Relaxed structures from a DFT study of W on In's site next to a vacancy of In in InGaZnO4 (P2/m)

They can include metastable forms and reference structures, such as a clean host or a free molecule. Learned potentials proposed many of the starting structures, and made any amorphous part.

A periodic cell (Ga24In22O96WZn24, charge -1, net moment 1 μB), relaxed in DD-r2SCAN (24.7% exact exchange):
167
Lattice="-9.4467 3.2725 -8.5453 -1.9887 -9.8174 8.5453 -7.7065 6.545 8.5453" pbc="T T T"
O -11.369 4.903 -5.403
O -8.562 3.274 -5.284
In -10.438 0.004 -4.263
In -7.582 1.639 -4.295
In -10.441 3.302 -4.267
O -6.608 0.001 -3.289
O -12.333 3.285 -3.272
O -9.491 1.645 -3.163
O -9.491 -1.627 -3.147
Zn -12.384 0.003 -1.295
Zn -6.648 0.001 -1.325
Zn -12.371 3.283 -1.293
Zn -6.659 3.273 -1.33
Ga -9.502 4.929 -1.275
Zn -12.364 6.555 -1.304
Ga -9.495 -1.625 -1.23
Ga -3.79 1.62 -1.244
Ga -9.49 1.651 -1.239
Ga -15.21 8.181 -1.239
O -10.39 3.294 -1.062
O -10.38 -3.262 -1.019
O -10.404 0.01 -1.039
O -4.686 -0.028 -1.039
O -7.669 -1.612 -0.887
O -13.387 1.643 -0.947
O -7.653 1.633 -0.927
O -13.396 4.922 -0.923
O -9.494 -4.911 0.939
O -12.46 -3.297 0.937
O -9.504 -1.6 0.946
O -3.757 -1.635 0.915
O -3.769 1.636 0.906
O -9.493 1.651 0.864
O -15.207 4.893 0.922
O -15.219 8.171 0.934
O -12.48 0.001 1.023
O -1.047 -0.012 0.998
O -12.442 3.282 0.98
O -9.495 4.894 0.966
O -12.469 6.539 1.048
O -6.758 -3.231 1.078
O -6.761 0.022 1.09
O -6.763 3.259 1.071
Ga -7.654 -4.897 1.215
Ga -13.395 -1.654 1.224
Zn -10.543 0.027 1.238
Ga -7.679 1.641 1.236
Ga -13.368 4.903 1.226
Zn -10.508 -6.548 1.288
Zn -10.507 -3.268 1.274
Zn -4.785 -3.262 1.318
Ga -7.677 -1.608 1.26
Ga -1.937 -1.639 1.255
Zn -4.778 0 1.301
Ga -13.388 1.644 1.258
Zn -10.505 3.271 1.278
Zn -16.215 6.535 1.312
O -13.512 -1.84 3.043
O -13.499 1.831 3.084
O -13.376 8.183 3.142
O -7.653 -4.897 3.151
O -10.527 -3.236 3.236
O -7.706 -1.592 3.212
O -1.94 -1.626 3.172
O -10.221 0.266 3.228
O -7.774 1.644 3.204
O -13.36 4.901 3.151
O -7.691 4.873 3.189
O -4.826 -3.26 3.293
O -4.825 0.014 3.277
O -10.493 3.142 3.295
O -16.263 3.262 3.306
O -4.831 3.273 3.273
O -16.257 6.532 3.282
O -10.534 6.529 3.265
In -9.586 -4.887 4.238
In -12.434 6.53 4.238
In -6.718 -6.546 4.259
In -3.855 -4.911 4.29
In -6.718 -3.271 4.285
In -12.429 -3.15 4.257
In -15.218 -1.593 4.251
In -9.604 -1.632 4.316
In -3.855 -1.623 4.293
In -6.705 0.016 4.288
In -15.233 1.59 4.27
W -9.638 1.6 4.287
In -3.824 1.664 4.26
In -12.464 3.188 4.267
In -6.689 3.274 4.266
In -15.277 4.889 4.274
In -9.584 4.901 4.267
O -8.614 -6.533 5.246
O -8.647 3.097 5.219
O -2.883 -6.553 5.283
O -14.311 -3.281 5.291
O -8.595 -3.276 5.273
O -2.882 -3.268 5.273
O -8.647 0.154 5.298
O -14.314 3.289 5.314
O -11.479 4.877 5.349
O -5.783 -8.202 5.369
O -11.485 -4.882 5.361
O -5.776 -4.917 5.385
O -11.332 -1.769 5.436
O -5.787 -1.621 5.387
O -14.569 -0.002 5.363
O -17.23 1.642 5.405
O -5.772 1.642 5.378
O -11.161 1.844 5.436
Zn -8.657 -3.281 7.245
Zn -14.337 0.009 7.225
Zn -2.923 -6.555 7.264
Ga -5.785 -4.916 7.323
Ga -11.46 -1.625 7.278
Ga -5.777 -1.639 7.333
Zn -8.627 0.004 7.308
Ga -17.19 1.637 7.314
Ga -11.445 1.636 7.344
Ga -5.772 1.638 7.315
Zn -8.636 3.247 7.252
Zn -14.36 3.287 7.265
Ga -11.482 4.885 7.287
Zn -8.638 6.531 7.251
O -6.692 -6.569 7.486
O -6.693 -3.273 7.475
O -18.101 0 7.526
O -12.351 0.021 7.508
O -6.677 0.01 7.477
O -12.384 3.255 7.519
O -6.688 3.269 7.504
O -3.953 -8.206 7.585
O -9.671 -4.923 7.633
O -3.945 -4.906 7.6
O -12.384 -3.266 7.561
O -9.652 4.872 7.57
O -15.38 -1.646 7.677
O -9.624 -1.625 7.667
O -9.622 1.632 7.717
O -15.369 1.666 7.691
O -5.792 -4.91 9.382
O -5.779 -1.645 9.401
O -11.469 -1.624 9.481
O -11.471 1.649 9.499
O -8.767 -3.297 9.585
O -14.448 0.007 9.586
O -8.723 -0.007 9.621
O -8.736 3.285 9.605
Ga -15.363 -1.634 9.748
Ga -3.925 -8.18 9.776
Ga -9.661 -4.924 9.788
Zn -12.486 -3.263 9.82
Zn -6.79 -3.28 9.833
Ga -9.643 -1.643 9.787
Zn -12.486 0.003 9.848
Ga -9.633 1.635 9.8
Zn -6.767 -6.541 9.854
Zn -6.756 -0.019 9.897
O -9.652 -1.65 11.718
O -9.641 1.636 11.724
O -6.856 -3.279 11.777
O -12.525 -0.003 11.829
In -8.683 -3.278 12.836
In -11.558 -1.647 12.826
In -8.695 -0.012 12.837
O -10.593 -3.308 13.818
O -7.8 -4.935 13.94

A periodic cell (Ga24In22O96WZn24, charge +1, net moment 1 μB), relaxed in r2SCAN:
167
Lattice="-9.5138 3.2959 -8.5977 -2.0024 -9.8877 8.5977 -7.7605 6.5918 8.5977" pbc="T T T"
O -11.457 4.946 -5.452
O -8.614 3.295 -5.35
In -10.517 0.013 -4.287
In -7.638 1.657 -4.322
In -10.516 3.325 -4.322
O -6.647 0.004 -3.319
O -12.417 3.311 -3.298
O -9.556 -1.636 -3.172
O -9.56 1.668 -3.188
Zn -12.479 0.007 -1.297
Zn -6.693 0.001 -1.345
Ga -9.558 1.657 -1.255
Zn -12.458 3.298 -1.324
Zn -6.71 3.294 -1.328
Ga -9.566 4.961 -1.297
Zn -12.438 6.587 -1.314
Ga -15.326 8.24 -1.255
Ga -9.568 -1.635 -1.243
Ga -3.819 1.624 -1.239
O -4.719 -0.054 -1.078
O -10.473 3.32 -1.052
O -10.463 -3.286 -1.026
O -10.488 0.007 -1.05
O -7.721 -1.622 -0.895
O -7.703 1.637 -0.934
O -13.481 1.666 -0.934
O -13.485 4.944 -0.925
O -9.538 -4.947 0.905
O -3.79 -1.67 0.891
O -9.568 1.65 0.852
O -3.809 1.629 0.892
O -15.323 4.938 0.908
O -15.302 8.226 0.894
O -12.554 -3.308 0.958
O -9.578 -1.616 0.951
O -12.565 0.003 1.037
O -1.046 -0.017 0.99
O -12.525 3.301 1.04
O -9.568 4.93 0.99
O -12.549 6.602 1.007
O -6.803 -3.254 1.062
O -6.804 0.021 1.107
O -6.816 3.276 1.076
Ga -7.7 -4.922 1.242
Ga -13.497 -1.657 1.24
Ga -7.738 -1.613 1.248
Zn -10.621 0.023 1.223
Ga -7.741 1.649 1.23
Zn -10.571 3.287 1.219
Ga -13.465 4.946 1.197
Zn -10.574 -6.597 1.271
Zn -10.587 -3.298 1.26
Ga -1.952 -1.65 1.255
Zn -4.811 -0.018 1.292
Ga -13.476 1.65 1.274
Zn -16.328 6.591 1.311
Zn -4.829 -3.278 1.355
O -13.607 -1.804 3.093
O -13.458 4.957 3.141
O -7.696 -4.943 3.165
O -10.611 -3.284 3.23
O -7.782 -1.585 3.239
O -1.964 -1.639 3.179
O -10.309 0.274 3.233
O -7.884 1.664 3.225
O -13.551 1.784 3.151
O -7.734 4.911 3.21
O -13.456 8.261 3.15
O -4.874 -3.286 3.318
O -4.854 0.003 3.274
O -10.472 3.067 3.295
O -16.377 3.297 3.311
O -4.879 3.277 3.276
O -16.376 6.596 3.285
O -10.607 6.568 3.278
In -12.574 3.26 4.229
In -6.762 -6.592 4.327
In -9.655 -4.933 4.26
In -3.885 -4.943 4.334
In -6.768 -3.293 4.334
In -12.522 -3.185 4.273
In -9.689 -1.673 4.302
In -15.357 -1.645 4.272
In -3.884 -1.636 4.322
In -6.744 0.021 4.277
In -15.356 1.634 4.297
W -9.748 1.593 4.347
In -3.853 1.663 4.272
In -6.751 3.287 4.29
In -15.399 4.945 4.289
In -9.623 4.944 4.294
In -12.516 6.585 4.263
O -8.682 -6.58 5.289
O -2.902 -6.598 5.325
O -14.42 -3.304 5.323
O -8.666 -3.3 5.304
O -2.908 -3.285 5.316
O -8.753 0.263 5.329
O -8.73 3.114 5.259
O -14.411 3.318 5.33
O -11.553 4.834 5.334
O -5.817 -8.271 5.411
O -11.569 -4.922 5.383
O -5.818 -4.949 5.435
O -11.418 -1.76 5.444
O -5.84 -1.617 5.421
O -17.319 1.648 5.432
O -5.828 1.638 5.4
O -14.586 -0.008 5.456
O -11.158 1.726 5.485
Zn -2.952 -6.589 7.313
Zn -8.711 -3.307 7.29
Ga -11.528 -1.645 7.306
Zn -14.458 3.327 7.296
Zn -8.696 3.274 7.304
Ga -11.561 4.898 7.327
Zn -8.704 6.584 7.299
Ga -5.83 -4.951 7.386
Ga -5.817 -1.648 7.383
Zn -14.438 0.01 7.366
Zn -8.687 0.01 7.397
Ga -5.818 1.644 7.356
Ga -17.319 1.652 7.358
O -6.746 -6.619 7.539
O -6.743 -3.29 7.536
O -12.446 0.009 7.548
O -6.738 0.006 7.528
Ga -11.537 1.634 7.511
O -12.473 3.253 7.516
O -6.737 3.293 7.526
O -3.975 -8.256 7.644
O -12.465 -3.291 7.599
O -18.233 0 7.569
O -9.72 4.908 7.591
O -9.737 -4.953 7.69
O -3.975 -4.934 7.664
O -15.469 -1.64 7.655
O -9.68 -1.635 7.698
O -15.456 1.669 7.678
O -9.692 1.648 7.777
O -5.843 -4.95 9.458
O -5.813 -1.652 9.489
O -11.544 -1.637 9.529
O -14.532 0.011 9.558
O -11.564 1.661 9.56
O -8.788 3.314 9.645
O -8.812 -3.319 9.659
O -8.782 -0.006 9.672
Ga -3.956 -8.241 9.815
Ga -9.727 -4.961 9.837
Ga -15.463 -1.647 9.824
Zn -6.825 -6.604 9.896
Zn -12.566 -3.286 9.876
Zn -6.83 -3.301 9.904
Ga -9.704 -1.658 9.851
Zn -12.558 -0.017 9.945
Zn -6.803 -0.01 9.945
Ga -9.689 1.655 9.878
O -9.713 -1.657 11.792
O -9.716 1.654 11.796
O -6.853 -3.295 11.88
O -12.622 -0.002 11.906
In -8.742 -3.296 12.904
In -11.636 -1.657 12.913
In -8.758 -0.004 12.917
O -10.658 -3.324 13.911
O -7.83 -4.964 14.01

A periodic cell (Ga24In22O96WZn24), relaxed in r2SCAN:
167
Lattice="-9.5138 3.2959 -8.5977 -2.0024 -9.8877 8.5977 -7.7605 6.5918 8.5977" pbc="T T T"
O -11.454 4.937 -5.454
O -8.624 3.294 -5.335
In -10.514 0.008 -4.279
In -7.635 1.651 -4.332
In -10.516 3.327 -4.31
O -6.648 -0.002 -3.317
O -12.418 3.316 -3.292
O -9.553 -1.638 -3.163
O -9.556 1.662 -3.184
Zn -12.476 0.006 -1.29
Zn -6.692 -0.001 -1.347
Ga -9.553 1.658 -1.254
Zn -12.456 3.31 -1.315
Zn -6.707 3.294 -1.339
Ga -9.566 4.968 -1.299
Zn -12.445 6.608 -1.316
Ga -9.562 -1.637 -1.235
Ga -3.821 1.623 -1.249
Ga -15.317 8.239 -1.244
O -4.719 -0.055 -1.074
O -10.465 3.321 -1.06
O -10.456 -3.282 -1.015
O -10.482 0.008 -1.046
O -7.716 -1.62 -0.885
O -7.698 1.637 -0.93
O -13.48 1.669 -0.945
O -13.489 4.956 -0.929
O -9.557 -4.951 0.935
O -12.548 -3.323 0.932
O -3.79 -1.667 0.899
O -3.809 1.634 0.894
O -9.564 1.653 0.853
O -15.321 4.928 0.914
O -15.326 8.224 0.927
O -9.575 -1.61 0.961
O -12.563 0.003 1.02
O -1.053 -0.022 0.99
O -12.514 3.312 1.006
O -9.566 4.932 0.985
O -12.542 6.592 1.038
O -6.798 -3.241 1.095
O -6.801 0.026 1.115
O -6.812 3.281 1.079
Ga -7.702 -4.927 1.222
Ga -13.495 -1.668 1.224
Zn -10.621 0.026 1.228
Ga -7.737 1.654 1.233
Zn -10.567 3.292 1.22
Ga -13.461 4.95 1.2
Zn -10.581 -6.599 1.282
Zn -10.584 -3.298 1.262
Ga -1.954 -1.653 1.264
Ga -7.733 -1.61 1.256
Zn -4.808 -0.014 1.296
Ga -13.472 1.659 1.258
Zn -16.328 6.583 1.315
Zn -4.83 -3.276 1.364
O -13.605 -1.841 3.056
O -13.547 1.82 3.116
O -13.459 4.95 3.144
O -7.704 -4.925 3.17
O -10.61 -3.276 3.232
O -1.963 -1.641 3.189
O -10.307 0.282 3.235
O -7.879 1.671 3.227
O -7.738 4.915 3.208
O -13.467 8.247 3.151
O -4.865 -3.282 3.329
O -7.783 -1.572 3.25
O -4.849 0.009 3.279
O -10.465 3.072 3.293
O -16.369 3.28 3.325
O -4.869 3.294 3.283
O -16.379 6.58 3.292
O -10.601 6.566 3.283
In -12.575 3.256 4.233
In -12.519 6.585 4.249
In -6.766 -6.592 4.291
In -9.654 -4.931 4.255
In -3.884 -4.946 4.342
In -6.77 -3.293 4.331
In -12.524 -3.177 4.267
In -9.69 -1.669 4.307
In -15.325 -1.603 4.276
In -3.882 -1.633 4.331
In -6.74 0.029 4.283
In -15.332 1.599 4.303
In -3.849 1.678 4.274
In -6.741 3.299 4.29
In -15.395 4.931 4.296
In -9.621 4.947 4.298
W -9.745 1.601 4.35
O -8.679 -6.582 5.281
O -2.899 -6.598 5.333
O -14.411 -3.304 5.324
O -8.669 -3.295 5.309
O -2.904 -3.286 5.323
O -8.752 0.272 5.332
O -8.727 3.117 5.261
O -14.403 3.32 5.339
O -11.552 4.835 5.335
O -5.823 -8.27 5.403
O -5.823 -4.953 5.431
O -11.568 -4.915 5.383
O -11.418 -1.756 5.443
O -5.84 -1.615 5.421
O -14.642 -0.003 5.393
O -5.827 1.644 5.401
O -17.336 1.656 5.448
O -11.155 1.736 5.485
Zn -2.946 -6.6 7.319
Zn -8.718 -3.303 7.295
Ga -11.534 -1.636 7.305
Zn -14.444 0.012 7.267
Zn -14.463 3.315 7.3
Zn -8.695 3.274 7.307
Ga -11.561 4.897 7.326
Zn -8.696 6.579 7.305
Ga -5.833 -4.953 7.379
Ga -5.82 -1.646 7.382
Zn -8.687 0.014 7.404
Ga -5.819 1.648 7.359
Ga -17.306 1.65 7.371
O -6.748 -6.623 7.536
O -6.746 -3.289 7.526
O -6.74 0.01 7.516
Ga -11.541 1.632 7.521
O -12.472 3.255 7.523
O -6.741 3.289 7.542
O -3.981 -8.267 7.635
O -12.465 -3.285 7.599
O -18.23 0 7.576
O -12.444 0.013 7.555
O -9.721 4.905 7.592
O -9.737 -4.959 7.683
O -3.975 -4.938 7.655
O -15.482 -1.656 7.719
O -9.685 -1.625 7.693
O -15.463 1.688 7.74
O -9.695 1.65 7.781
O -5.846 -4.947 9.439
O -11.545 -1.633 9.536
O -5.813 -1.65 9.471
O -8.825 -3.315 9.633
O -14.541 0.012 9.635
O -11.563 1.663 9.57
O -8.779 -0.005 9.675
O -8.794 3.311 9.655
Ga -3.957 -8.244 9.816
Ga -9.727 -4.958 9.84
Ga -15.468 -1.642 9.796
Zn -6.819 -6.596 9.907
Zn -12.567 -3.282 9.876
Zn -6.837 -3.301 9.892
Ga -9.709 -1.656 9.859
Zn -12.582 -0.018 9.932
Ga -9.692 1.652 9.887
Zn -6.798 -0.017 9.965
O -6.895 -3.295 11.845
O -9.715 -1.658 11.796
O -9.712 1.648 11.806
O -12.609 -0.001 11.909
In -8.732 -3.295 12.923
In -11.635 -1.656 12.916
In -8.75 -0.013 12.929
O -10.658 -3.323 13.916
O -7.848 -4.972 14.025

A periodic cell (Ga24In22O96WZn24, charge -1, net moment 1 μB), relaxed in r2SCAN:
167
Lattice="-9.5138 3.2959 -8.5977 -2.0024 -9.8877 8.5977 -7.7605 6.5918 8.5977" pbc="T T T"
O -11.449 4.94 -5.439
O -8.622 3.299 -5.324
In -10.512 0.004 -4.288
In -7.636 1.651 -4.322
In -10.514 3.326 -4.293
O -6.655 0.002 -3.303
O -12.42 3.309 -3.284
O -9.557 -1.639 -3.163
O -9.557 1.657 -3.18
Zn -12.472 0.004 -1.297
Zn -6.696 0.001 -1.331
Zn -12.458 3.306 -1.298
Zn -6.706 3.295 -1.335
Ga -9.57 4.964 -1.277
Zn -12.451 6.603 -1.31
Ga -9.564 -1.635 -1.232
Ga -3.819 1.632 -1.247
Ga -9.557 1.663 -1.243
Ga -15.32 8.239 -1.242
O -10.468 3.317 -1.066
O -10.459 -3.284 -1.02
O -10.483 0.012 -1.043
O -4.726 -0.029 -1.039
O -7.72 -1.623 -0.889
O -7.704 1.644 -0.929
O -13.48 1.657 -0.944
O -13.486 4.957 -0.924
O -9.563 -4.947 0.94
O -12.542 -3.321 0.939
O -9.575 -1.609 0.948
O -3.787 -1.649 0.916
O -3.8 1.647 0.909
O -9.564 1.663 0.867
O -15.318 4.928 0.923
O -15.329 8.228 0.934
O -12.561 0.001 1.024
O -1.049 -0.014 0.999
O -12.522 3.306 0.983
O -9.567 4.928 0.966
O -12.55 6.587 1.048
O -6.8 -3.253 1.08
O -6.803 0.022 1.095
O -6.807 3.281 1.075
Ga -7.706 -4.932 1.219
Ga -13.489 -1.666 1.231
Zn -10.618 0.029 1.249
Ga -7.734 1.652 1.244
Ga -13.46 4.939 1.227
Zn -10.581 -6.595 1.292
Zn -10.58 -3.29 1.279
Zn -4.818 -3.287 1.323
Ga -1.949 -1.652 1.257
Ga -7.731 -1.619 1.262
Zn -4.811 -0.001 1.305
Ga -13.482 1.657 1.261
Zn -10.577 3.293 1.288
Zn -16.329 6.581 1.316
O -13.602 -1.844 3.063
O -13.592 1.833 3.1
O -7.707 -4.933 3.166
O -10.601 -3.257 3.249
O -7.764 -1.605 3.228
O -1.954 -1.638 3.188
O -10.298 0.269 3.242
O -7.833 1.656 3.223
O -13.456 4.937 3.165
O -7.747 4.908 3.206
O -13.47 8.242 3.158
O -4.86 -3.284 3.306
O -4.856 0.013 3.289
O -10.565 3.159 3.312
O -16.377 3.284 3.32
O -4.863 3.298 3.287
O -16.372 6.579 3.295
O -10.607 6.574 3.277
In -6.765 -6.593 4.286
In -9.654 -4.922 4.265
In -3.882 -4.947 4.317
In -6.765 -3.294 4.311
In -12.516 -3.172 4.282
In -15.325 -1.603 4.279
In -9.672 -1.642 4.344
In -3.881 -1.635 4.318
In -6.751 0.017 4.313
In -15.341 1.6 4.298
W -9.707 1.61 4.316
In -3.85 1.676 4.286
In -12.554 3.211 4.288
In -6.737 3.295 4.292
In -15.386 4.924 4.3
In -9.652 4.934 4.296
In -12.521 6.576 4.264
O -8.675 -6.58 5.285
O -2.904 -6.6 5.324
O -14.41 -3.302 5.329
O -8.656 -3.3 5.312
O -2.903 -3.291 5.314
O -8.709 0.163 5.333
O -8.709 3.114 5.257
O -5.823 -8.261 5.406
O -5.816 -4.953 5.422
O -11.566 -4.914 5.396
O -5.825 -1.634 5.423
O -14.654 -0.002 5.396
O -17.349 1.653 5.441
O -5.808 1.656 5.415
O -14.417 3.312 5.351
O -11.559 4.913 5.386
O -11.417 -1.769 5.467
O -11.24 1.851 5.466
Zn -2.944 -6.601 7.312
Zn -8.718 -3.306 7.294
Ga -11.54 -1.636 7.323
Zn -14.439 0.009 7.268
Zn -14.462 3.311 7.311
Zn -8.698 3.269 7.296
Ga -11.564 4.919 7.337
Zn -8.699 6.577 7.299
Ga -5.827 -4.951 7.372
Ga -5.819 -1.65 7.381
Zn -8.688 0.005 7.352
Ga -11.528 1.646 7.39
Ga -5.813 1.649 7.364
Ga -17.313 1.65 7.364
O -6.745 -6.616 7.539
O -6.746 -3.296 7.527
O -6.73 0.01 7.525
O -3.979 -8.265 7.636
O -12.475 -3.288 7.61
O -18.234 0 7.577
O -12.444 0.022 7.558
O -12.476 3.276 7.566
O -6.742 3.291 7.554
O -9.716 4.905 7.621
O -9.735 -4.959 7.683
O -3.971 -4.941 7.652
O -15.485 -1.657 7.722
O -9.686 -1.636 7.713
O -15.473 1.679 7.737
O -9.688 1.644 7.764
O -5.837 -4.945 9.441
O -5.825 -1.656 9.459
O -11.552 -1.635 9.533
O -8.825 -3.321 9.64
O -14.544 0.007 9.636
O -11.555 1.661 9.554
O -8.78 -0.007 9.675
O -8.792 3.307 9.66
Ga -3.952 -8.24 9.831
Ga -9.729 -4.961 9.844
Ga -9.71 -1.655 9.845
Ga -15.47 -1.645 9.803
Zn -6.815 -6.588 9.913
Zn -12.572 -3.285 9.877
Zn -6.838 -3.303 9.892
Zn -12.573 0.003 9.903
Ga -9.701 1.647 9.859
Zn -6.804 -0.019 9.955
O -6.903 -3.302 11.846
O -9.72 -1.662 11.788
O -9.71 1.647 11.795
O -12.612 -0.003 11.894
In -8.745 -3.302 12.916
In -11.64 -1.659 12.906
In -8.755 -0.012 12.918
O -10.668 -3.332 13.911
O -7.852 -4.971 14.028
